Relaxed surfaces of CaRhO3 (P21/m)

Miller indices refer to the conventional cell with roughly a = 8.9 Å, b = 3.1 Å, c = 12.5 Å, beta = 104.1°. A slab's termination, or an adsorbate's site, needn't be the most stable one. Unless it was free, the lattice is the bulk crystal's, which may come from another functional.

A (10-1) slab (12 Ca, 36 O and 12 Rh atoms, net moment 9.3 μB), relaxed in r2SCAN:
60
Lattice="3.1254 0 0 0 13.4255 0 0 0 31.3211" pbc="T T F"
O 2.344 3.132 7.804
Rh 0.781 4.289 8.214
O 0.781 7.935 8.307
O 2.344 5.477 8.473
O 2.344 11.755 8.989
Ca 0.781 10.098 9.16
Rh 2.344 7.255 9.33
Ca 2.344 1.924 9.752
O 0.781 3.588 10.028
O 0.781 6.599 10.441
O 2.344 8.932 10.38
O 0.781 0.305 10.499
Rh 2.344 12.349 10.773
Ca 2.344 4.926 11.316
O 0.781 11.223 11.277
O 2.344 2.202 12.11
Ca 0.781 8.683 12.131
Rh 0.781 1.009 12.498
O 2.344 13.104 12.674
O 2.344 6.87 12.791
O 0.781 4.519 13.034
O 2.344 9.959 13.521
Rh 0.781 6.262 13.91
Ca 0.781 11.631 13.879
O 0.781 1.559 14.337
Ca 2.344 3.371 14.363
O 0.781 8.026 14.748
O 2.344 5.742 15.063
Rh 2.344 9.104 15.313
O 2.344 12.725 15.458
O 0.781 10.28 15.863
Rh 0.781 0.475 16.008
O 0.781 3.837 16.259
O 2.344 1.553 16.573
Ca 0.781 6.208 16.958
O 2.344 8.02 16.984
Rh 2.344 3.317 17.411
Ca 2.344 11.374 17.442
O 0.781 13.045 17.8
O 2.344 5.061 18.287
O 0.781 2.709 18.53
O 0.781 9.901 18.647
Rh 2.344 8.57 18.823
Ca 2.344 0.896 19.19
O 0.781 7.377 19.211
Ca 0.781 4.653 20.005
O 2.344 11.782 20.044
Rh 0.781 10.655 20.548
O 2.344 9.274 20.822
O 0.781 0.647 20.941
O 2.344 2.98 20.88
O 2.344 5.992 21.293
Ca 0.781 7.655 21.57
Rh 0.781 2.324 21.991
Ca 2.344 12.907 22.161
O 0.781 11.249 22.332
O 0.781 4.103 22.848
O 2.344 1.645 23.015
Rh 2.344 5.29 23.107
O 0.781 6.448 23.517

A (100) slab (12 Ca, 36 O and 12 Rh atoms, net moment 11.9 μB), relaxed in r2SCAN:
60
Lattice="3.1254 0 0 0 12.4623 0 0 0 30.8228" pbc="T T F"
O 0.781 1.618 7.627
O 2.344 5.677 7.556
O 0.781 10.58 7.756
Ca 2.344 3.21 7.998
O 0.781 8.119 8.14
Rh 2.344 9.376 8.138
Ca 2.344 0.125 8.168
Rh 0.781 6.177 8.664
O 0.781 4.348 9.373
O 2.344 6.607 9.904
O 2.344 9.482 10.043
O 2.344 2.013 10.123
O 0.781 12.064 10.087
Rh 0.781 1.351 11.136
Ca 2.344 4.405 11.09
Ca 0.781 8.046 11.139
Rh 2.344 11.129 11.068
O 2.344 0.406 12.123
O 0.781 10.479 12.127
O 0.781 2.942 12.229
O 0.781 5.915 12.224
O 2.344 8.149 12.923
Rh 2.344 6.274 13.459
Ca 0.781 0.047 13.95
O 2.344 4.375 13.961
Rh 0.781 3.175 14.188
Ca 0.781 9.144 14.392
O 2.344 1.912 14.494
O 0.781 6.502 14.681
O 2.344 10.973 14.7
O 0.781 3.632 16.123
O 2.344 8.104 16.141
O 0.781 0.231 16.329
Ca 2.344 5.461 16.431
Rh 2.344 11.43 16.635
Ca 2.344 2.096 16.873
O 0.781 10.23 16.862
Rh 0.781 8.331 17.364
O 0.781 6.456 17.899
O 2.344 8.69 18.599
O 2.344 11.663 18.594
O 0.781 1.737 18.7
O 2.344 4.126 18.696
Rh 2.344 0.792 19.686
Ca 2.344 6.559 19.684
Ca 0.781 10.2 19.733
Rh 0.781 3.476 19.755
O 0.781 0.129 20.7
O 2.344 2.541 20.736
O 0.781 5.123 20.779
O 0.781 7.998 20.919
O 2.344 10.257 21.45
Rh 2.344 8.428 22.158
Ca 0.781 2.018 22.655
Rh 0.781 5.229 22.685
O 2.344 6.486 22.683
Ca 0.781 11.396 22.825
O 2.344 4.026 23.067
O 2.344 0.524 23.196
O 0.781 8.928 23.267

A (112) slab (24 Ca, 72 O and 24 Rh atoms, net moment 24 μB), relaxed in r2SCAN with the first 49 atoms held:
120
Lattice="9.3868 0 0 -0.7637 13.9212 0 0 0 25.9084" pbc="T T F"
O 2.319 1.496 10.908
Rh 7.65 7.97 11.045
O 4.815 0.31 11.246
Rh 0.999 3.014 11.238
Ca 0.88 6.399 11.213
O 1.671 12.473 11.183
O 6.653 2.611 11.398
Ca 0.437 10.443 11.432
Rh 0.319 13.828 11.407
O 9.033 4.369 11.461
Rh 3.055 8.872 11.6
O 9.149 1.425 11.737
O 5.954 7.377 11.925
Rh 3.529 12.372 11.881
O 7.674 9.66 12.019
O 8.358 12.488 12.003
Ca 7.036 0.265 12.123
Ca 4.089 5.657 12.094
O 1.329 8.395 12.534
O 5.401 12.065 12.467
O 6.598 4.808 12.629
O 3.066 10.573 12.575
O 4.262 3.317 12.737
O 8.334 6.987 12.67
Ca 3.392 1.195 13.081
Ca 5.575 9.725 13.111
O 1.305 2.894 13.202
O 1.99 5.721 13.185
Rh 6.135 3.01 13.323
O 3.71 8.005 13.279
O 1.278 0.035 13.468
Rh 6.609 6.509 13.605
O 0.631 11.012 13.743
Rh -0.042 1.554 13.797
Ca -0.16 4.938 13.772
O 3.011 12.771 13.806
O 5.612 1.15 13.958
O 7.992 2.909 14.021
Ca 8.783 8.983 13.992
Rh 8.665 12.367 13.967
Rh 2.014 7.412 14.16
O 7.345 13.886 14.296
Rh 2.488 10.912 14.441
O 4.914 5.917 14.485
O 6.634 8.2 14.579
O 7.318 11.027 14.562
Ca 3.048 4.197 14.654
Ca 5.231 12.726 14.683
O 4.361 10.605 15.027
O 6.485 6.028 7.563
O 8.797 7.617 7.617
O 0.923 9.834 7.69
Ca 5.431 4.038 7.982
O 4.058 8.73 7.951
O 3.415 5.673 8.088
Rh 8.195 5.94 8.268
O 3.349 2.943 8.422
Ca 1.977 7.793 8.402
Rh 8.747 9.329 8.567
O 2.77 13.92 8.571
O 5.822 1.732 8.774
Rh 2.163 4.474 8.763
Rh 2.23 1.36 8.942
O 7.659 4.021 8.879
O 0.754 5.778 8.86
Ca 1.355 11.978 8.864
Rh 4.116 10.109 9.139
O 0.866 2.864 9.212
Ca 5.206 7.108 9.259
O 0.85 0.025 9.408
Ca 8.111 1.756 9.446
O 6.97 8.896 9.377
Rh 4.57 13.899 9.361
O 8.747 11.06 9.458
O 6.413 13.62 9.926
O 2.377 9.882 9.952
O 4.166 11.978 9.987
O 5.314 4.787 10.142
O 7.649 6.252 10.085
O 0.011 8.436 10.141
Ca 4.466 2.677 10.54
Ca 6.751 11.364 10.522
O 3.045 7.221 10.55
O 2.353 4.343 10.684
Rh 7.171 4.443 10.766
O 4.761 9.469 10.791
O 0.273 6.946 15.078
O 2.019 9.112 15.106
O 5.597 3.33 15.211
O 7.25 5.531 15.235
O 3.178 1.809 15.402
Ca 4.515 8.266 15.63
O 0.888 4.213 15.742
Ca 1.619 13.484 15.668
O 2.628 6.477 15.834
O 0.203 1.5 15.881
Rh 5.105 1.461 15.87
O -0.539 12.505 15.993
Rh 5.473 5.101 16.143
Ca 8.062 3.42 16.228
Rh 8.232 0.075 16.279
O -0.433 9.547 16.41
O 2.057 11.252 16.381
Rh 7.563 10.879 16.46
O 3.824 13.644 16.471
O 6.887 1.392 16.655
Rh 0.869 5.941 16.744
Ca 7.571 7.548 16.702
O 6.367 12.4 16.789
Rh 1.507 9.347 16.946
O 4.013 4.316 17.012
O 6.277 9.68 17.099
Ca 2.089 3.014 17.158
O 5.438 6.754 17.153
Ca 4.309 11.135 17.208
O 8.58 5.538 17.412
O 3.317 9.053 17.58
O 1.018 7.658 17.701
Ca 3.334 6.667 18.035
O 1.772 5.02 18.179

A (014) slab (30 Ca, 90 O and 30 Rh atoms, net moment 30 μB), relaxed in r2SCAN with the first 51 atoms held:
150
Lattice="8.8512 0 0 -3.017 17.3924 0 0 0 25.787" pbc="T T F"
Ca 6.082 4.609 10.917
O 3.141 8.909 10.868
Rh 5.127 8.926 10.885
O 3.831 13.328 10.941
O 3.785 0.336 10.995
O 5.124 6.899 11.037
Ca 2.405 11.224 11.013
O 6.356 13.349 10.963
O 7.097 9.106 11.071
Ca -0.998 11.369 11.163
O 1.08 4.933 11.252
O 5.104 15.863 11.313
Rh 0.32 3.022 11.524
Rh 0.756 14.119 11.758
O 0.557 7.691 11.856
O 8.295 1.295 11.986
Rh 5.078 12.259 12.083
Rh -0.32 5.964 12.318
O 0.73 10.516 12.528
O 7.772 4.053 12.59
Ca -2.019 15.01 12.679
O 3.727 2.087 12.805
O 5.066 8.65 12.847
Ca 3.429 15.154 12.829
O -1.262 17.273 12.771
Ca 2.769 4.377 12.925
O -0.521 13.029 12.879
O 2.003 13.05 12.901
Rh 3.724 0.06 12.957
O 5.71 0.077 12.974
O 3.141 6.663 13.041
Ca 6.082 2.362 13.09
Rh 5.127 6.679 13.058
O 3.831 11.082 13.114
O 6.356 11.103 13.135
O 5.124 4.652 13.209
O 7.097 6.859 13.243
Ca 2.405 8.978 13.186
O 0.768 15.482 13.168
Ca -0.998 9.122 13.335
O 1.08 2.687 13.425
O 5.104 13.616 13.486
Rh 0.32 0.776 13.697
Rh 0.756 11.873 13.931
O 0.557 5.444 14.029
O 5.277 16.441 14.159
Rh 5.078 10.013 14.256
Rh -0.32 3.717 14.49
O 0.73 8.269 14.701
O 7.772 1.806 14.763
Ca -2.019 12.763 14.852
O 0.18 10.643 6.542
O -0.749 5.563 7.851
Rh -0.522 10.194 8.016
O 8.272 1.108 8.16
O 0.79 14.899 8.245
Ca 1.571 2.114 8.297
O -1.077 8.438 8.348
Rh 4.461 16.809 8.306
O 1.758 4.377 8.424
O 3.694 6.549 8.534
O 5.186 13.046 8.499
Ca 6.238 2.431 8.561
Ca 2.73 8.853 8.628
O 3.736 15.127 8.567
O 2.62 0.015 8.678
O 5.665 0.1 8.656
O 3.821 2.616 8.731
Rh 3.691 4.638 8.7
O 5.632 4.653 8.667
Ca 5.992 6.924 8.654
O 3.131 11.167 8.729
Rh 5.083 11.188 8.779
O -2.732 15.789 8.768
O 5.059 9.139 8.881
O -1.693 11.382 8.858
Ca 2.394 13.43 8.85
Ca -1.127 13.87 8.945
O 1.11 7.097 9.232
Rh 0.257 5.262 9.282
Rh 0.852 16.322 9.5
O 0.552 9.875 9.622
O -0.588 3.508 9.814
Rh 5.062 14.441 9.879
Rh -0.306 8.119 10.145
O 0.69 12.777 10.301
O 7.746 6.261 10.437
Ca -1.973 17.247 10.529
O 1.737 2.107 10.562
O 3.722 4.301 10.622
O -0.497 15.322 10.614
O 5.103 10.881 10.685
O 2.043 15.325 10.741
Rh 3.712 2.297 10.754
O 5.72 2.35 10.811
Ca 2.76 6.634 10.782
Ca 6.404 0.106 10.889
O -1.317 15.084 14.878
Ca 2.746 2.052 15.025
O -0.541 10.766 15.043
O 2.011 10.847 15.048
Ca 3.45 12.87 14.973
O 0.689 17.208 14.97
O 4.974 6.398 15.059
Rh 0.659 15.199 15.122
Ca 6.05 0.057 15.23
O 3.092 4.351 15.197
Ca 2.526 6.665 15.182
O 2.686 15.162 15.194
Rh 5.092 4.419 15.272
O 3.806 8.83 15.253
O 0.645 13.234 15.34
O 5.102 2.41 15.4
O 6.349 8.802 15.365
O 7.07 4.588 15.491
Ca -1.02 6.833 15.499
O 1.05 0.521 15.611
O 5.146 11.346 15.705
Rh -2.721 16.046 15.944
Rh 0.796 9.665 16.103
O 0.527 3.216 16.233
Rh 5.067 7.847 16.501
Rh 8.406 1.55 16.621
O 5.361 14.299 16.576
O 4.666 17.096 16.781
Ca 6.99 10.255 17.068
Ca 3.403 10.629 17.122
O -0.293 8.364 17.234
O 2.133 8.797 17.248
Rh 0.794 12.835 17.234
O 0.547 14.931 17.202
Ca -0.068 17.188 17.248
O 3.114 2.014 17.334
Rh 5.089 2.076 17.339
O 4.918 4.08 17.285
O 6.266 6.716 17.333
O -1.259 12.542 17.328
O 2.738 12.955 17.282
Ca 2.444 4.194 17.422
Rh -1.635 14.362 17.427
Ca 3.248 15.214 17.378
O 5.16 0.162 17.506
O 2.957 6.412 17.518
O 0.875 10.996 17.514
O 7.021 2.327 17.673
Rh 1.261 7.207 17.743
Ca 7.1 4.646 17.774
O 5.079 9.253 17.758
O -2.034 16.126 17.842
O 0.354 5.588 17.963

A (31-1) slab (30 Ca, 90 O and 30 Rh atoms, net moment 29.8 μB), relaxed in r2SCAN:
150
Lattice="12.8483 0 0 4.3592 12.1348 0 0 0 27.2054" pbc="T T F"
O 3.259 1.753 7.562
O 6.226 11.538 8.349
Rh 1.959 1.191 8.657
Ca 2.41 5.406 8.789
O 13.422 7.109 8.875
Rh 13.263 8.962 8.898
O 5.62 8.819 8.994
O 13.035 10.924 8.965
Ca 5.014 1.8 9.082
O 1.44 3.282 9.134
O 7.048 3.708 9.097
O 11.287 9.024 9.176
O 9.603 4.654 9.254
Rh 7.814 5.462 9.33
O 6.09 6.178 9.294
Ca 10.961 6.514 9.288
Rh 11.094 11.108 9.326
O 9.215 11.374 9.333
O 7.135 0.885 9.417
O 8.673 7.336 9.438
Ca 7.651 9.632 9.391
O 15.089 9.583 9.355
Ca 8.857 2.474 9.46
O 3.57 7.081 9.479
O 13.031 1.065 9.594
O 4.078 3.87 9.599
Ca 4.443 10.622 9.623
Rh 12.555 2.908 10.133
O 2.884 1.471 10.336
Rh 5.184 7.531 10.274
O 12.213 4.808 10.527
Rh 14.325 11.048 10.455
Rh 2.649 3.424 10.776
O 10.894 2.35 10.914
Ca 5.825 4.052 11.139
Ca 15 7.821 11.071
O 6.369 10.868 11.061
O 2.186 5.398 11.188
O 7.928 5.677 11.245
O 11.197 11.268 11.263
O 9.19 0.443 11.434
O 5.44 1.65 11.422
Rh 8.64 7.54 11.446
O 6.771 8.181 11.391
O 4.333 9.005 11.415
Rh 7.305 1.061 11.478
O 10.47 6.811 11.495
Ca 11.612 8.814 11.52
O 15.914 11.686 11.531
O 8.011 2.92 11.6
Ca 10.012 4.445 11.649
O 9.255 9.403 11.608
Ca 8.529 11.771 11.615
O 13.709 3.091 11.722
O 4.964 6.131 11.775
Ca 0.902 0.598 11.877
O 13.855 9.775 11.856
Rh 13.277 5.063 12.212
Rh 10.705 1.098 12.523
O 3.61 3.685 12.479
Rh 5.942 9.605 12.516
O 13.071 6.997 12.6
Rh 3.401 5.639 12.854
O 2.773 0.904 13.205
O 11.701 4.577 13.238
Ca 15.773 10.048 13.191
O 2.887 7.599 13.343
Ca 6.673 6.228 13.354
O 7.469 1.299 13.479
O 6.232 3.86 13.494
O 8.625 7.788 13.469
Ca 12.502 10.995 13.534
O 12.311 1.731 13.618
O 9.927 2.558 13.618
Rh 8.065 3.199 13.595
Rh 9.345 9.652 13.611
O 7.483 10.293 13.588
O 5.098 11.119 13.588
Ca 4.908 1.855 13.672
O 8.784 5.062 13.736
O 11.178 8.991 13.711
O 9.941 11.551 13.726
O 14.523 5.251 13.862
Ca 10.737 6.623 13.851
Ca 1.636 2.803 14.015
O 5.709 8.274 13.967
O 14.637 11.946 14
Rh 14.009 7.212 14.351
O 4.339 5.854 14.605
Rh 11.467 3.246 14.69
O 13.8 9.166 14.726
Rh 6.705 11.752 14.682
Rh 4.132 7.788 14.994
Ca 12.148 0.117 15.329
O 3.555 3.075 15.35
O 12.445 6.72 15.43
O 3.701 9.76 15.483
Ca 8.881 1.08 15.591
O 8.154 3.447 15.597
Ca 7.398 8.405 15.557
O 9.399 9.931 15.606
O 1.496 1.165 15.674
Ca 5.798 4.037 15.686
O 6.94 6.04 15.711
Rh 10.105 11.79 15.728
O 3.86 0.272 15.772
O 13.077 3.846 15.79
O 10.639 4.67 15.815
Rh 8.77 5.311 15.759
O 11.969 11.201 15.784
O 6.212 1.582 15.942
O 9.482 7.173 15.96
O 15.224 7.453 16.017
O 11.04 1.983 16.144
Ca 2.41 5.029 16.134
Ca 11.585 8.799 16.067
O 6.516 10.5 16.291
Rh 14.761 9.427 16.43
O 5.197 8.042 16.678
Rh 3.085 1.803 16.75
Rh 12.226 5.319 16.932
O 14.525 11.38 16.87
Rh 4.855 9.943 17.073
Ca 12.967 2.229 17.583
O 13.332 8.981 17.607
O 4.379 11.785 17.611
O 13.84 5.77 17.727
Ca 8.553 10.377 17.745
Ca 9.759 3.219 17.814
O 2.321 3.268 17.85
O 8.737 5.514 17.767
O 10.275 11.966 17.788
O 8.195 1.476 17.872
Rh 6.316 1.743 17.879
Ca 6.448 6.336 17.917
O 11.319 6.672 17.912
Rh 9.596 7.388 17.876
O 6.123 3.826 18.029
O 7.807 8.197 17.952
O 10.362 9.143 18.108
O 15.969 9.569 18.072
Ca 12.396 11.051 18.123
O 4.374 1.926 18.241
O 11.79 4.032 18.211
Rh 4.147 3.888 18.307
O 3.988 5.741 18.331
Ca 15 7.445 18.416
Rh 15.45 11.66 18.549
O 11.184 1.312 18.856
O 14.151 11.097 19.643

A (10-2) slab (12 Ca, 36 O and 12 Rh atoms, net moment 12 μB), relaxed in r2SCAN:
60
Lattice="3.1254 0 0 0 19.0229 0 0 0 25.9091" pbc="T T F"
O 0.781 8.619 7.563
O 2.344 15.047 7.681
O 0.781 12.602 7.826
O 2.344 18.362 8.092
Rh 2.344 7.58 8.173
Rh 0.781 0.547 8.533
O 0.781 6.293 8.53
O 2.344 1.793 8.638
Ca 0.781 16.474 8.589
Rh 2.344 13.495 8.66
Ca 0.781 10.332 9.144
Ca 2.344 4.675 9.255
O 0.781 14.3 9.732
O 2.344 8.62 9.813
O 2.344 11.839 9.824
O 0.781 0.291 10.41
O 2.344 16.755 10.416
O 0.781 3.567 10.466
Ca 2.344 1.959 11.221
O 2.344 5.878 11.206
Rh 0.781 17.588 11.428
Ca 0.781 7.83 11.493
O 0.781 10.333 11.625
Ca 2.344 14.677 11.596
Rh 2.344 11.576 11.761
Rh 0.781 4.831 12.019
O 0.781 12.887 12.126
O 2.344 18.306 12.408
O 0.781 16.031 12.672
O 2.344 3.839 12.828
O 0.781 1.518 13.081
O 2.344 8.348 13.237
O 0.781 6.074 13.501
O 2.344 11.492 13.783
Rh 2.344 0.526 13.89
Rh 0.781 12.804 14.148
Ca 0.781 9.703 14.313
O 2.344 14.046 14.284
Ca 2.344 16.549 14.416
Rh 2.344 6.791 14.481
Ca 0.781 3.398 14.688
O 0.781 18.501 14.703
O 2.344 1.79 15.443
O 2.344 5.066 15.499
O 0.781 7.625 15.493
O 0.781 12.541 16.085
O 0.781 15.76 16.096
O 2.344 10.079 16.177
Ca 0.781 0.682 16.654
Ca 2.344 14.048 16.765
Rh 0.781 10.884 17.249
O 0.781 3.563 17.271
Ca 2.344 7.905 17.32
Rh 2.344 4.809 17.377
O 2.344 18.087 17.379
Rh 0.781 16.8 17.736
O 0.781 6.017 17.817
O 2.344 11.777 18.083
O 0.781 9.332 18.228
O 2.344 15.761 18.346

A (102) slab (18 Ca, 54 O and 18 Rh atoms, net moment 18 μB), relaxed in r2SCAN:
90
Lattice="3.1254 0 0 0 23.9897 0 0 0 28.5324" pbc="T T F"
O 2.344 1.236 7.692
O 2.344 16.755 7.764
Rh 0.781 2.37 8.075
O 2.344 3.717 8.265
Ca 2.344 14.249 8.339
O 0.781 19.167 8.586
Ca 0.781 5.421 8.698
O 2.344 21.605 8.682
O 0.781 12.623 8.787
Rh 0.781 17.31 8.865
O 2.344 10.183 9.13
O 2.344 6.917 9.489
O 0.781 15.378 9.517
Rh 0.781 20.801 9.596
Ca 2.344 23.851 9.691
O 0.781 1.696 9.887
Rh 2.344 11.864 9.92
Ca 0.781 8.677 10.166
O 2.344 17.435 10.249
O 0.781 22.462 10.716
O 0.781 4.756 10.759
O 2.344 20.145 10.773
Rh 2.344 15.494 10.882
O 0.781 11.312 11.007
O 2.344 13.533 11.102
Ca 2.344 2.948 11.152
Rh 2.344 5.971 11.34
Ca 0.781 18.488 11.776
O 0.781 7.062 11.968
O 2.344 9.252 12.012
O 2.344 0.617 12.088
O 0.781 15.77 12.068
Ca 2.344 21.896 12.352
Rh 0.781 10.307 12.702
O 0.781 2.813 12.889
Ca 0.781 13.355 12.907
O 2.344 5.078 13.065
Rh 0.781 0.926 13.298
O 2.344 11.433 13.293
O 0.781 20.253 13.325
O 2.344 17.905 13.412
O 0.781 22.966 13.88
Ca 2.344 7.582 13.998
Rh 0.781 4.401 14.083
O 2.344 14.658 14.153
O 0.781 9.332 14.38
Rh 2.344 19.588 14.45
Ca 0.781 16.408 14.534
O 2.344 1.023 14.652
O 0.781 6.085 15.12
O 2.344 3.737 15.208
O 0.781 12.557 15.239
Rh 2.344 23.064 15.234
O 0.781 18.911 15.467
Ca 2.344 10.635 15.626
O 2.344 21.177 15.644
Rh 2.344 13.682 15.83
Ca 0.781 2.094 16.18
O 0.781 23.373 16.444
O 2.344 8.22 16.465
O 0.781 14.738 16.52
O 2.344 16.927 16.565
Ca 2.344 5.502 16.757
Rh 0.781 18.019 17.192
O 0.781 10.457 17.43
Ca 0.781 21.042 17.381
O 2.344 12.678 17.525
Rh 0.781 8.495 17.65
O 2.344 1.528 17.816
O 0.781 3.845 17.759
O 2.344 19.233 17.773
O 0.781 6.555 18.283
Ca 2.344 15.313 18.366
Rh 0.781 12.125 18.612
O 2.344 22.294 18.645
Ca 0.781 0.138 18.841
Rh 2.344 3.188 18.937
O 2.344 8.612 19.016
O 0.781 17.073 19.043
O 0.781 13.807 19.402
Rh 2.344 6.679 19.667
O 2.344 11.367 19.746
Ca 2.344 18.569 19.835
O 0.781 2.385 19.85
O 2.344 4.823 19.946
Ca 0.781 9.741 20.193
O 0.781 20.272 20.268
Rh 2.344 21.62 20.458
O 0.781 7.235 20.768
O 0.781 22.754 20.84

A (10-3) slab (18 Ca, 54 O and 18 Rh atoms, net moment 18 μB), relaxed in r2SCAN:
90
Lattice="3.1254 0 0 0 26.461 0 0 0 27.2792" pbc="T T F"
O 0.781 17.343 7.516
O 0.781 8.424 7.617
Rh 2.344 7.29 8.009
O 0.781 5.963 8.125
Rh 2.344 18.313 8.089
O 2.344 23.596 8.308
Ca 2.344 4.336 8.634
O 0.781 12.104 8.681
O 0.781 19.628 8.675
O 0.781 26.044 8.77
O 2.344 14.527 8.981
Ca 2.344 21.388 9.167
Rh 0.781 24.297 9.346
O 0.781 2.822 9.361
Ca 0.781 9.694 9.546
Rh 2.344 12.828 9.663
O 2.344 7.897 9.849
Ca 2.344 1.066 9.893
O 2.344 17.703 9.965
Ca 0.781 15.731 10.124
O 0.781 22.522 10.314
O 2.344 11.012 10.524
O 2.344 24.734 10.512
O 2.344 4.975 10.733
Rh 0.781 18.888 10.672
O 0.781 13.435 10.864
O 2.344 20.055 11.149
Rh 0.781 3.727 11.238
Ca 0.781 6.778 11.393
O 0.781 0.34 11.619
O 2.344 2.585 11.79
O 0.781 9.166 11.98
O 2.344 15.746 11.996
Ca 2.344 22.668 12.152
Rh 2.344 25.693 12.237
Rh 2.344 10.355 12.361
O 0.781 18.202 12.495
O 0.781 24.548 12.743
Ca 2.344 13.442 12.75
O 0.781 4.592 12.98
O 0.781 11.574 12.961
O 2.344 6.886 13.218
Rh 0.781 16.346 13.176
O 0.781 21.319 13.3
Ca 0.781 1.835 13.631
Ca 2.344 19.594 13.648
O 2.344 0.11 13.979
Rh 2.344 5.084 14.103
O 0.781 14.543 14.062
O 2.344 9.856 14.318
O 2.344 16.838 14.299
Ca 0.781 7.987 14.529
O 2.344 23.343 14.536
O 2.344 3.228 14.784
Rh 0.781 11.075 14.918
Rh 0.781 22.197 15.042
Ca 0.781 25.223 15.127
O 0.781 5.684 15.283
O 2.344 12.264 15.299
O 0.781 18.845 15.489
O 2.344 21.09 15.66
Ca 2.344 14.652 15.886
Rh 2.344 17.702 16.041
O 0.781 1.375 16.13
O 2.344 7.995 16.415
O 0.781 16.454 16.546
Rh 2.344 2.541 16.607
O 0.781 10.418 16.755
O 0.781 23.156 16.768
O 2.344 25.368 16.966
Ca 2.344 5.699 17.155
O 0.781 3.727 17.314
O 0.781 13.533 17.431
Ca 0.781 20.364 17.387
Rh 0.781 8.602 17.616
Ca 2.344 11.736 17.733
O 2.344 18.607 17.918
Rh 2.344 23.594 17.933
Ca 0.781 0.042 18.112
O 0.781 6.903 18.299
O 2.344 21.847 18.509
O 2.344 1.802 18.604
O 2.344 9.326 18.599
Ca 0.781 17.094 18.645
O 0.781 24.295 18.971
Rh 0.781 3.116 19.19
O 2.344 15.467 19.154
Rh 0.781 14.14 19.27
O 2.344 13.006 19.662
O 2.344 4.086 19.763

A (201) slab (18 Ca, 54 O and 18 Rh atoms, net moment 18 μB), relaxed in r2SCAN with the first 34 atoms held:
90
Lattice="3.1254 0 0 0 28.3972 0 0 0 27.3759" pbc="T T F"
O 0.781 10.317 11.534
Rh 2.344 24.455 11.741
Rh 0.781 15.821 11.866
O 2.344 1.562 12.073
Ca 2.344 4.129 12.318
O 2.344 21.135 12.263
O 0.781 23.385 12.328
O 2.344 14.715 12.549
Ca 0.781 12.784 12.614
O 0.781 5.965 12.947
O 0.781 27.683 12.86
O 2.344 8.324 12.965
Rh 0.781 1.281 13.275
Ca 2.344 18.688 13.298
Rh 0.781 21.722 13.366
O 0.781 16.842 13.569
O 2.344 25.267 13.554
O 0.781 3.13 13.822
O 2.344 11.555 13.806
Rh 2.344 6.676 14.01
Ca 0.781 9.71 14.078
Rh 2.344 27.116 14.101
O 0.781 20.073 14.411
O 2.344 22.432 14.429
O 2.344 0.715 14.516
O 0.781 13.682 14.826
Ca 2.344 15.613 14.762
O 2.344 5.012 15.048
O 0.781 7.262 15.112
Ca 0.781 24.268 15.058
O 0.781 26.836 15.303
Rh 2.344 12.576 15.51
Rh 0.781 3.943 15.635
O 2.344 18.08 15.842
O 2.344 0.573 7.691
Rh 0.781 27.865 8.159
O 2.344 13.577 8.345
O 2.344 4.192 8.553
O 2.344 26.548 8.562
Ca 2.344 15.946 8.926
Ca 0.781 24.845 9.028
O 0.781 11.088 9.127
O 0.781 17.759 9.082
O 2.344 20.246 9.28
Rh 0.781 4.968 9.479
Rh 0.781 13.072 9.45
Ca 2.344 2.052 9.627
O 0.781 0.293 9.918
O 2.344 8.751 9.874
O 2.344 23.427 9.895
O 0.781 14.933 10.08
Rh 2.344 18.603 10.112
Rh 2.344 10.511 10.29
O 2.344 5.879 10.404
Ca 0.781 21.571 10.43
O 0.781 3.468 10.689
O 2.344 12.519 10.694
O 0.781 25.609 11.072
Ca 2.344 27.435 11.084
O 2.344 16.886 11.187
Ca 0.781 7.689 11.281
O 0.781 19.142 11.261
O 2.344 9.255 16.114
Ca 2.344 20.709 16.095
O 0.781 11.512 16.188
Ca 0.781 0.962 16.292
O 2.344 2.788 16.304
O 0.781 15.878 16.681
O 2.344 24.929 16.687
Ca 2.344 6.826 16.946
O 0.781 22.519 16.972
Rh 0.781 17.886 17.086
Rh 0.781 9.794 17.264
O 2.344 13.464 17.296
O 0.781 4.971 17.481
O 0.781 19.646 17.502
O 2.344 28.104 17.457
Ca 0.781 26.345 17.749
Rh 2.344 15.325 17.925
Rh 2.344 23.43 17.897
O 0.781 8.151 18.096
O 2.344 17.309 18.248
Ca 2.344 3.553 18.348
O 2.344 10.639 18.294
Ca 0.781 12.451 18.449
O 0.781 1.849 18.814
O 0.781 24.205 18.823
O 0.781 14.82 19.031
Rh 2.344 0.533 19.217
O 0.781 27.824 19.685

A (001) slab (12 Ca, 36 O and 12 Rh atoms, net moment 12 μB), relaxed in r2SCAN with the first 24 atoms held:
60
Lattice="6.2507 0 0 0 8.8512 0 0 0 27.1116" pbc="T T F"
O 2.344 1.08 11.363
O 5.469 1.08 11.363
O 0.781 7.772 11.712
O 3.907 7.772 11.712
Ca 0.781 2.769 12.179
Ca 3.907 2.769 12.179
O 0.781 5.124 12.574
O 3.907 5.124 12.574
Rh 2.344 8.531 12.845
Rh 5.469 8.531 12.845
O 0.781 0.557 13.714
O 3.907 0.557 13.714
O 2.344 3.141 13.851
O 5.469 3.141 13.851
Rh 2.344 5.127 13.875
Rh 5.469 5.127 13.875
O 2.344 7.097 14.133
O 5.469 7.097 14.133
O 0.781 5.066 15.093
O 3.907 5.066 15.093
Ca 0.781 2.405 15.565
Ca 3.907 2.405 15.565
Ca 0.781 7.854 15.772
Ca 3.907 7.854 15.772
O 5.469 3.935 7.93
Ca 5.469 6.285 7.944
O 2.344 3.815 7.983
O 0.79 1.784 9.062
O 3.898 1.784 9.062
Rh 0.784 3.705 9.152
Rh 3.904 3.705 9.152
O 0.714 5.643 9.361
O 3.974 5.643 9.361
O 5.469 8.23 9.374
O 2.344 8.252 9.437
Rh 0.789 0.309 10.203
Rh 3.9 0.309 10.203
O 2.344 3.709 10.488
O 5.469 3.677 10.501
Ca 2.344 6.099 10.8
Ca 5.469 6.015 11.058
O 2.344 0.702 16.294
O 5.469 0.727 16.364
O 2.344 3.774 16.927
O 5.469 3.857 16.933
O 2.344 6.39 16.918
O 5.469 6.418 16.946
Rh 0.766 5.078 17.021
Rh 3.922 5.078 17.021
Rh 2.344 0.769 18.24
Rh 5.469 0.829 18.329
O 0.807 1.98 18.446
O 3.881 1.98 18.446
O 0.745 8.364 18.52
O 3.943 8.364 18.52
Ca 2.344 3.55 19.125
O 0.863 5.226 19.08
O 3.825 5.226 19.08
Ca 5.469 6.673 19.102
Ca 2.344 6.862 19.055
